Relaxed crystal structures

CaMoN2 (P63/mmc), no spin, relaxed in r2SCAN:
{"group": "P6_3/mmc", "cell": {"a": 3.019, "c": 11.367}, "sites": [["Ca", "2a", 0, 0, 0], ["Mo", "2d", "1/3", "2/3", 0.75], ["N", "4f", "1/3", "2/3", 0.14]]}
